Relaxed point defects in LaAlO3 (R-3c)

Each is one defect in a periodic cell, named by the atoms that it adds and removes. Nearby atoms may have rearranged, and its site needn't be the most stable one. Unless it was free, the lattice is the bulk crystal's, which may come from another functional.

One interstitial K atom (Al16KLa16O48, charge +1), loosely relaxed in r2SCAN:
81
Lattice="-5.3682 3.0993 8.7401 -5.3682 -3.0993 -8.7401 0 -6.1987 8.7401" pbc="T T T"
La -5.362 -3.109 -5.5
O -4.232 -2.376 -3.604
O -5.364 -4.663 -3.292
O -6.86 -2.388 -3.223
Al -5.418 -3.132 -2.231
K -3.7 -0.955 -1.946
La -5.353 -6.21 -1.152
O -3.835 -3.735 -1.21
La -8.032 -1.539 -1.134
O -6.558 -4.01 -1.045
O -5.656 -1.635 -1.011
La -1.942 -1.981 -0.567
Al -8 -4.676 -0.056
O -4.148 -5.349 0.945
O -5.458 -7.677 0.951
O -8.106 -3.054 0.98
La -5.357 -3.08 1.021
O -3.982 -0.815 1.016
O -6.732 -0.704 1.086
O -6.811 -5.387 1.226
O -2.634 -3.194 1.194
O -9.376 -0.672 1.201
O -1.254 -0.741 1.185
Al -5.352 -6.204 2.099
Al -7.999 -1.528 2.173
Al -2.677 -1.551 2.256
O -3.899 -7.02 3.016
O -6.639 -2.408 3.117
La -8.056 -4.646 3.236
La -2.685 -4.641 3.239
La -5.352 -0.008 3.215
O -6.607 -7.041 3.303
O -5.291 -4.701 3.3
O -9.316 -2.38 3.284
O -3.983 -2.334 3.282
O -1.271 -2.337 3.253
O -2.684 -0.024 3.276
O -7.903 -0.07 3.353
Al -5.359 -3.054 4.321
Al -2.72 1.523 4.322
Al -10.718 -3.108 4.391
O -2.693 -5.993 5.138
La -5.63 -6.044 5.229
O -5.479 -1.483 5.342
O -4.157 0.864 5.336
O -8.066 -6.167 5.368
O -6.761 -3.848 5.365
O -1.348 -3.832 5.442
La -2.635 -1.583 5.425
La -8.064 -1.494 5.445
O -9.432 -3.876 5.498
O -4.066 -3.75 5.52
O -6.848 0.841 5.69
Al -8.081 -4.629 6.53
Al -2.674 -4.589 6.51
Al -5.258 -0.06 6.478
O -3.853 -0.855 7.421
O -1.346 -5.627 7.532
O -6.692 -5.409 7.549
O -9.351 -5.452 7.639
O -8.031 -3.109 7.63
La -5.353 -3.127 7.611
O -4.073 -5.143 7.746
O -2.51 -3.151 7.687
O -6.483 -0.936 7.767
O -5.12 1.441 7.762
Al -5.412 -6.171 8.741
Al -10.637 -6.146 8.749
Al -8.048 -1.656 8.749
O -4.104 -2.283 9.717
La -8.004 -4.68 9.801
O -5.411 -4.668 9.835
La -2.69 -4.664 9.766
O -6.808 -2.422 9.933
La -5.156 -0.114 9.998
Al -5.361 -3.153 10.913
O -3.897 -3.854 11.857
O -5.319 -1.582 12.016
O -6.56 -3.989 12.093
Al -8.043 -4.65 13.014
La -5.419 -3.106 14.178

One interstitial K atom (Al16KLa16O48, charge -1), loosely relaxed in r2SCAN:
81
Lattice="-5.3682 3.0993 8.7401 -5.3682 -3.0993 -8.7401 0 -6.1987 8.7401" pbc="T T T"
La -5.407 -3.109 -5.509
Al -5.383 -6.189 -4.272
O -5.498 -4.601 -3.359
O -3.997 -2.386 -3.277
O -6.656 -2.209 -3.303
Al -5.438 -3.124 -2.218
La -3.014 -1.352 -1.353
O -6.837 -3.83 -1.202
La -5.368 -6.219 -1.088
O -4.177 -4.025 -1.122
La -8.109 -1.547 -1.106
O -5.382 -1.587 -1.047
Al -5.384 -9.234 -0.031
Al -7.972 -4.695 -0.049
Al -2.753 -4.669 -0.034
O -5.326 -7.721 1.043
O -6.571 -5.399 0.981
O -3.918 -5.513 1.145
O -7.864 -3.106 1.101
La -5.389 -3.096 1.092
O -3.052 -3.096 1.083
O -9.437 -0.866 1.085
O -6.718 -0.744 1.111
O -4.07 -0.64 1.129
O -1.438 -0.476 1.186
Al -5.334 -6.22 2.145
Al -7.978 -1.494 2.214
Al -2.75 -1.508 2.192
O -1.301 -2.452 3.132
O -6.777 -7 3.183
La -2.695 -4.626 3.222
O -8.05 0.02 3.248
O -4.115 -7.055 3.288
O -5.313 -4.643 3.258
O -6.671 -2.293 3.304
O -4.03 -2.28 3.294
La -5.37 -0.026 3.285
O -9.301 -2.273 3.429
O -2.647 -0.085 3.382
La -7.826 -4.767 3.46
Al -5.336 -3.063 4.379
Al -2.708 1.494 4.376
O -6.651 0.843 5.337
La -5.441 -6.164 5.403
O -2.729 -6.164 5.399
O -4.004 -3.807 5.441
La -8.072 -1.552 5.441
O -5.329 -1.528 5.446
La -2.709 -1.549 5.445
O -8.16 -6.2 5.461
O -1.351 -3.855 5.466
O -6.687 -3.848 5.522
O -3.932 0.663 5.516
O -9.402 -3.767 5.586
Al -2.711 -4.593 6.518
Al -5.38 0.011 6.484
Al -8.076 -4.636 6.606
O -6.906 -0.869 7.351
O -5.261 1.73 7.396
O -6.781 -5.511 7.628
O -4.105 -5.371 7.605
O -1.404 -5.406 7.619
O -2.697 -3.086 7.628
O -9.417 -5.364 7.674
La -5.416 -3.045 7.652
O -7.995 -3.162 7.755
O -4.163 -0.792 7.809
Al -5.437 -6.16 8.745
K -6.402 0.595 8.998
La -8.086 -4.657 9.817
O -5.483 -4.582 9.754
La -2.694 -4.643 9.816
O -6.572 -2.097 9.831
O -3.838 -2.5 9.936
La -4.649 -0.436 10.424
Al -5.386 -3.201 10.954
O -6.825 -3.815 11.91
O -4.134 -4.081 12.041
O -5.258 -1.686 12.211
Al -8.07 -4.639 13.04
La -5.391 -3.093 14.201

One interstitial K atom (Al16KLa16O48, atomic moments summing to 0.8 μB), loosely relaxed in r2SCAN:
81
Lattice="-5.3682 3.0993 8.7401 -5.3682 -3.0993 -8.7401 0 -6.1987 8.7401" pbc="T T T"
La -5.364 -3.119 -5.497
O -4.22 -2.39 -3.601
O -5.364 -4.667 -3.273
O -6.852 -2.389 -3.232
Al -5.413 -3.13 -2.228
K -3.677 -0.97 -1.93
O -3.843 -3.737 -1.196
La -5.357 -6.206 -1.15
O -6.562 -4.005 -1.053
La -8.026 -1.548 -1.124
O -5.655 -1.632 -1.013
La -1.918 -1.995 -0.529
Al -7.996 -4.68 -0.063
O -4.143 -5.364 0.942
O -5.444 -7.678 0.954
O -8.065 -3.052 0.977
La -5.36 -3.089 1.021
O -3.979 -0.826 1.014
O -6.721 -0.708 1.088
O -6.801 -5.4 1.201
O -2.66 -3.214 1.222
O -9.356 -0.655 1.186
O -1.25 -0.708 1.213
Al -5.353 -6.203 2.096
Al -7.998 -1.52 2.172
Al -2.676 -1.551 2.263
O -3.907 -7.015 3.028
O -6.645 -2.39 3.13
La -8.093 -4.624 3.199
La -2.676 -4.644 3.242
La -5.351 -0.002 3.214
O -6.614 -7.045 3.291
O -5.292 -4.689 3.281
O -9.328 -2.338 3.303
O -3.996 -2.322 3.285
O -1.298 -2.321 3.29
O -7.9 -0.056 3.34
O -2.7 -0.017 3.273
Al -5.365 -3.055 4.319
Al -2.721 1.525 4.321
Al -10.726 -3.101 4.394
O -2.678 -5.996 5.143
La -5.635 -6.038 5.22
O -5.465 -1.487 5.343
O -4.149 0.851 5.334
O -8.074 -6.175 5.381
O -6.764 -3.843 5.367
La -2.63 -1.58 5.429
La -8.065 -1.486 5.45
O -9.433 -3.877 5.488
O -4.065 -3.758 5.508
O -1.344 -3.836 5.45
O -6.838 0.835 5.679
Al -8.083 -4.628 6.526
Al -2.674 -4.592 6.508
Al -5.262 -0.058 6.479
O -3.853 -0.852 7.426
O -1.344 -5.615 7.541
O -9.357 -5.438 7.637
O -6.697 -5.405 7.557
O -8.047 -3.108 7.621
La -5.357 -3.124 7.618
O -4.073 -5.145 7.742
O -2.516 -3.145 7.667
O -6.489 -0.965 7.74
O -5.108 1.466 7.729
Al -5.409 -6.174 8.737
Al -10.637 -6.145 8.749
Al -8.046 -1.659 8.749
O -4.091 -2.326 9.702
La -8.004 -4.675 9.801
O -5.407 -4.683 9.842
La -2.693 -4.659 9.767
O -6.81 -2.447 9.921
La -5.15 -0.121 9.986
Al -5.364 -3.16 10.91
O -3.909 -3.852 11.871
O -5.35 -1.587 12.026
O -6.563 -3.99 12.088
Al -8.039 -4.649 13.016
La -5.418 -3.107 14.174
